Relaxed surfaces of VSi2 (Fddd)

Miller indices refer to the conventional cell with roughly a = 7.8 Å, b = 4.6 Å, c = 8.4 Å. A slab's termination, or an adsorbate's site, needn't be the most stable one. Unless it was free, the lattice is the bulk crystal's, which may come from another functional.

A (311) slab (20 Si and 10 V atoms), relaxed in r2SCAN:
30
Lattice="4.7513 0 0 -1.5442 7.16 0 0 0 24.0175" pbc="T T F"
Si 1.17 0.951 7.322
Si 3.239 5.756 7.306
V 2.247 3.305 7.533
Si 3.513 1.202 7.744
Si -0.139 3.756 7.692
V 0.892 6.054 7.964
V 0.028 0.005 9.548
Si 1.052 2.366 9.465
Si 2.183 4.808 9.597
V 3.44 2.747 10.034
Si -0.198 5.097 9.999
Si 2.399 0.404 10.086
V 1.078 3.86 11.743
Si 2.129 6.23 11.721
Si 0.005 1.513 11.768
Si 2.371 1.805 12.249
Si 3.454 4.248 12.296
V -0.247 6.618 12.275
Si -0.023 2.914 13.931
V 3.687 0.571 13.983
Si 1.03 5.381 14.018
Si 3.4 5.67 14.421
V 2.348 3.313 14.469
Si 1.323 0.952 14.553
V -0.061 4.424 16.054
Si 3.614 2.116 16.273
Si 0.971 6.722 16.326
V 0.129 0.013 16.484
Si 1.206 2.367 16.695
Si 2.343 4.722 16.711

A (001) slab (16 Si and 8 V atoms), relaxed in r2SCAN:
24
Lattice="4.5074 0 0 -2.2537 3.9797 0 0 0 29.1997" pbc="T T F"
Si 1.189 0.642 7.193
Si 1.064 3.337 7.193
V -1.127 1.99 7.373
Si 0.025 1.273 9.347
Si 2.229 2.706 9.347
V 2.254 0 9.4
Si 3.385 0.713 11.461
V 1.127 1.99 11.475
Si -1.132 3.267 11.461
V 0 0 13.556
Si 2.255 1.277 13.553
Si -0.001 2.703 13.553
Si 1.126 0.713 15.646
V -1.127 1.99 15.643
Si 1.128 3.267 15.646
V 2.254 0 17.724
Si -0.005 1.277 17.739
Si 2.259 2.703 17.739
V 1.127 1.99 19.8
Si 3.356 0.717 19.852
Si -1.102 3.263 19.852
V 0 0 21.827
Si 2.191 1.347 22.007
Si 0.063 2.632 22.007

A (111) slab (16 Si and 8 V atoms), relaxed in r2SCAN:
24
Lattice="4.5735 0 0 -1.1106 4.6197 0 0 0 28.5141" pbc="T T F"
Si 3.55 2.508 7.448
Si 2.242 0.491 8.123
V 1.189 2.721 8.524
V 3.451 4.565 9.319
Si 3.393 2.099 9.762
Si 1.118 4.053 10.569
Si 1.157 1.606 10.807
Si 3.467 3.534 11.705
V 3.387 1.058 12.051
V 1.116 2.949 12.914
Si 1.045 0.493 13.246
Si 3.337 2.392 14.131
Si 2.281 4.579 14.383
Si 1.11 1.858 15.269
V -0.071 4.022 15.6
V 3.343 1.293 16.463
Si 2.152 3.436 16.809
Si 0.998 0.745 17.708
Si -0.073 2.917 17.945
Si 3.336 0.252 18.752
V 2.168 2.405 19.195
V -0.144 4.25 19.99
Si -0.087 1.86 20.391
Si 2.068 4.463 21.066

A (100) slab (16 Si and 8 V atoms), relaxed in r2SCAN:
24
Lattice="4.5074 0 0 -2.2537 4.1828 0 0 0 29.9165" pbc="T T F"
Si 0 0 7.412
V -1.127 2.091 8.086
Si 2.254 0 8.669
Si 1.127 2.091 9.068
V 0 0 10.017
Si -1.127 2.091 10.692
Si 2.254 0 11.228
V 1.127 2.091 11.982
Si 0 0 12.673
Si -1.127 2.091 13.252
V 2.254 0 13.968
Si 1.127 2.091 14.684
Si 0 0 15.233
V -1.127 2.091 15.948
Si 2.254 0 16.665
Si 1.127 2.091 17.243
V 0 0 17.934
Si -1.127 2.091 18.688
Si 2.254 0 19.224
V 1.127 2.091 19.899
Si 0 0 20.849
Si -1.127 2.091 21.248
V 2.254 0 21.83
Si 1.127 2.091 22.505
